Relaxed structures from a DFT study of CH2CN adsorbed on Ni/Si-terminated NiSi(111)

They can include metastable forms and reference structures, such as a clean host or a free molecule. Learned potentials proposed many of the starting structures, and made any amorphous part.

A slab (C2H2NNi42Si48), relaxed in rev-vdW-DF2 with the first 51 atoms held:
95
Lattice="12.2077 0 0 -3.6401 9.4845 0 0 0 22.5" pbc="T T F"
Si 10.925 0.632 6
Si 5.643 3.794 6
Si 0.36 6.955 6
Ni 10.224 2.833 6.214
Ni 4.942 5.995 6.214
Ni -0.341 9.156 6.214
Si 5.426 0.475 6.349
Si 0.144 3.637 6.349
Si 7.069 6.798 6.349
Si 1.746 1.488 6.425
Si 8.671 4.65 6.425
Si 3.389 7.811 6.425
Ni 3.874 2.291 6.56
Ni -1.409 5.453 6.56
Ni 5.516 8.614 6.56
Si 8.455 1.331 6.774
Si 3.172 4.492 6.774
Si -2.11 7.654 6.774
Ni 6.365 2.25 7.511
Ni 1.083 5.412 7.511
Ni 8.008 8.573 7.511
Ni -0.119 1.743 7.78
Ni 6.806 4.905 7.78
Ni 1.523 8.066 7.78
Si 9.998 2.662 8.517
Si 4.716 5.824 8.517
Si -0.567 8.985 8.517
Ni 2.372 1.702 8.731
Ni 9.297 4.863 8.731
Ni 4.015 8.025 8.731
Si 6.102 0.357 8.942
Si 4.499 2.505 8.866
Si 0.82 3.518 8.942
Si -0.783 5.667 8.866
Si 7.745 6.68 8.942
Si 6.142 8.828 8.866
Ni 8.229 1.16 9.077
Ni 2.947 4.321 9.077
Ni -2.336 7.483 9.077
Si 0.603 0.2 9.291
Si 7.528 3.361 9.291
Si 2.246 6.522 9.291
Ni 10.721 1.119 10.028
Ni 5.438 4.28 10.028
Ni 0.156 7.441 10.028
Ni 4.236 0.612 10.297
Ni -1.046 3.773 10.297
Ni 5.879 6.934 10.297
Si 2.147 1.531 11.033
Si 9.072 4.692 11.033
Si 3.789 7.854 11.033
Ni 8.371 6.885 11.233
Ni 6.704 0.555 11.269
Si 8.859 1.307 11.416
Si 5.212 2.388 11.392
Ni 1.399 3.734 11.361
Si 3.576 4.519 11.385
Si -1.703 7.664 11.428
Si -0.107 5.555 11.467
Si 6.819 8.688 11.479
Ni 0.393 0.021 11.631
Ni 7.334 3.157 11.567
Ni 2.038 6.315 11.558
Si -0.324 2.211 11.789
Si 6.622 5.382 11.783
Si 1.316 8.529 11.789
Ni 9.752 3.106 12.533
Ni 4.489 6.287 12.575
Ni -0.793 9.437 12.566
Ni 3.34 2.585 12.655
Ni 4.916 8.899 12.846
Ni -1.961 5.76 12.86
Ni 5.754 2.485 13.606
Si 8.184 6.533 13.619
Si 6.518 0.266 13.662
Ni 0.558 5.69 13.728
Ni 7.331 8.766 13.705
Ni -0.69 1.805 13.945
Si 7.865 3.188 13.931
Si 4.3 4.319 13.937
Si 2.64 6.671 13.851
Si -0.876 4.011 13.959
Ni 6.445 4.987 13.978
Ni 1.084 8.267 13.998
Si 9.39 1.182 14.066
Si 1.935 3.897 14.146
Si -1.054 7.529 14.054
Si -2.732 9.322 14.057
Si 4.103 1.029 14.243
Si 5.828 7.187 14.288
N 0.928 1.42 14.858
C 1.924 2.237 15.132
C 3.136 1.677 15.804
H 3.753 2.432 16.31
H 2.864 0.871 16.501

A slab (C2H2NNi42Si48), relaxed in rev-vdW-DF2 with the first 51 atoms held:
95
Lattice="12.2077 0 0 -3.6401 9.4845 0 0 0 22.5" pbc="T T F"
Si 10.925 0.632 6
Si 5.643 3.794 6
Si 0.36 6.955 6
Ni 10.224 2.833 6.214
Ni 4.942 5.995 6.214
Ni -0.341 9.156 6.214
Si 5.426 0.475 6.349
Si 0.144 3.637 6.349
Si 7.069 6.798 6.349
Si 1.746 1.488 6.425
Si 8.671 4.65 6.425
Si 3.389 7.811 6.425
Ni 3.874 2.291 6.56
Ni -1.409 5.453 6.56
Ni 5.516 8.614 6.56
Si 8.455 1.331 6.774
Si 3.172 4.492 6.774
Si -2.11 7.654 6.774
Ni 6.365 2.25 7.511
Ni 1.083 5.412 7.511
Ni 8.008 8.573 7.511
Ni -0.119 1.743 7.78
Ni 6.806 4.905 7.78
Ni 1.523 8.066 7.78
Si 9.998 2.662 8.517
Si 4.716 5.824 8.517
Si -0.567 8.985 8.517
Ni 2.372 1.702 8.731
Ni 9.297 4.863 8.731
Ni 4.015 8.025 8.731
Si 6.102 0.357 8.942
Si 4.499 2.505 8.866
Si 0.82 3.518 8.942
Si -0.783 5.667 8.866
Si 7.745 6.68 8.942
Si 6.142 8.828 8.866
Ni 8.229 1.16 9.077
Ni 2.947 4.321 9.077
Ni -2.336 7.483 9.077
Si 0.603 0.2 9.291
Si 7.528 3.361 9.291
Si 2.246 6.522 9.291
Ni 10.721 1.119 10.028
Ni 5.438 4.28 10.028
Ni 0.156 7.441 10.028
Ni 4.236 0.612 10.297
Ni -1.046 3.773 10.297
Ni 5.879 6.934 10.297
Si 2.147 1.531 11.033
Si 9.072 4.692 11.033
Si 3.789 7.854 11.033
Ni 1.459 3.722 11.208
Ni 8.361 6.86 11.22
Ni 6.697 0.562 11.353
Si 8.837 1.345 11.408
Si 3.586 4.499 11.403
Si -1.713 7.629 11.405
Si 5.176 2.37 11.546
Si -0.116 5.515 11.507
Si 6.824 8.686 11.468
Ni 0.376 0 11.567
Ni 7.3 3.166 11.623
Ni 2.021 6.32 11.576
Si -0.277 2.23 11.769
Si 6.585 5.393 11.785
Si 1.304 8.522 11.788
Ni 9.817 3.146 12.5
Ni 4.474 6.288 12.54
Ni -0.828 9.428 12.478
Ni 4.949 8.905 12.813
Ni 3.272 2.634 12.864
Ni -2.015 5.78 12.88
Si 1.252 3.474 13.613
Si 8.171 6.66 13.617
Ni 0.409 5.699 13.739
Ni 7.352 8.861 13.726
Si 0.925 0.018 13.948
Si 9.563 1.213 13.935
Ni 5.678 2.567 13.887
Si 7.995 3.537 13.863
Si 3.008 9.462 13.885
Ni -0.475 1.869 13.958
Si 4.186 4.44 14.034
Ni 6.388 5.107 13.987
Si 2.548 6.364 13.953
Ni 1.117 8.176 14.009
Si 4.133 0.863 14.072
Si -1.101 7.581 14.063
Si -1.093 4.058 14.267
Si 5.794 7.285 14.268
N 8.301 2.055 14.87
C 7.032 1.454 15.056
C 6.122 2.055 15.933
H 5.263 1.498 16.311
H 6.455 2.892 16.554

A slab (C2H2NNi42Si48), relaxed in rev-vdW-DF2 with the first 51 atoms held:
95
Lattice="12.2077 0 0 -3.6401 9.4845 0 0 0 22.5" pbc="T T F"
Si 10.925 0.632 6
Si 5.643 3.794 6
Si 0.36 6.955 6
Ni 10.224 2.833 6.214
Ni 4.942 5.995 6.214
Ni -0.341 9.156 6.214
Si 5.426 0.475 6.349
Si 0.144 3.637 6.349
Si 7.069 6.798 6.349
Si 1.746 1.488 6.425
Si 8.671 4.65 6.425
Si 3.389 7.811 6.425
Ni 3.874 2.291 6.56
Ni -1.409 5.453 6.56
Ni 5.516 8.614 6.56
Si 8.455 1.331 6.774
Si 3.172 4.492 6.774
Si -2.11 7.654 6.774
Ni 6.365 2.25 7.511
Ni 1.083 5.412 7.511
Ni 8.008 8.573 7.511
Ni -0.119 1.743 7.78
Ni 6.806 4.905 7.78
Ni 1.523 8.066 7.78
Si 9.998 2.662 8.517
Si 4.716 5.824 8.517
Si -0.567 8.985 8.517
Ni 2.372 1.702 8.731
Ni 9.297 4.863 8.731
Ni 4.015 8.025 8.731
Si 6.102 0.357 8.942
Si 4.499 2.505 8.866
Si 0.82 3.518 8.942
Si -0.783 5.667 8.866
Si 7.745 6.68 8.942
Si 6.142 8.828 8.866
Ni 8.229 1.16 9.077
Ni 2.947 4.321 9.077
Ni -2.336 7.483 9.077
Si 0.603 0.2 9.291
Si 7.528 3.361 9.291
Si 2.246 6.522 9.291
Ni 10.721 1.119 10.028
Ni 5.438 4.28 10.028
Ni 0.156 7.441 10.028
Ni 4.236 0.612 10.297
Ni -1.046 3.773 10.297
Ni 5.879 6.934 10.297
Si 2.147 1.531 11.033
Si 9.072 4.692 11.033
Si 3.789 7.854 11.033
Ni 1.43 3.725 11.232
Ni 6.691 0.552 11.33
Ni 8.361 6.882 11.262
Si 8.857 1.372 11.381
Si 3.562 4.517 11.398
Si -1.702 7.652 11.419
Si 6.851 8.704 11.414
Si 5.165 2.383 11.462
Si -0.095 5.531 11.508
Ni 0.394 0.001 11.574
Ni 7.306 3.166 11.579
Ni 2.041 6.361 11.643
Si -0.326 2.219 11.791
Si 6.613 5.382 11.769
Si 1.283 8.538 11.813
Ni 4.487 6.269 12.543
Ni -0.826 9.459 12.532
Ni 9.76 3.139 12.58
Ni 4.982 8.939 12.681
Ni 3.269 2.616 12.805
Ni -1.986 5.774 12.865
Si 1.242 3.404 13.613
Ni 5.743 2.522 13.723
Si 8.159 6.587 13.661
Ni 7.355 8.817 13.663
Ni 0.444 5.684 13.76
Si 0.909 0.022 13.938
Si 6.902 0.561 13.874
Si 7.878 3.306 13.92
Ni 6.399 5.035 13.945
Si 9.494 1.176 13.985
Ni -0.522 1.846 13.987
Si 4.23 4.341 14.005
Ni 0.999 8.285 14.006
Si 4.164 0.98 14.123
Si -1.115 7.563 14.081
Si 2.608 6.092 14.166
Si 5.744 7.296 14.21
Si -1.086 4.071 14.264
N 2.723 8.628 14.826
C 3.359 7.532 15.192
C 4.678 7.513 15.842
H 4.942 8.452 16.349
H 4.829 6.645 16.497
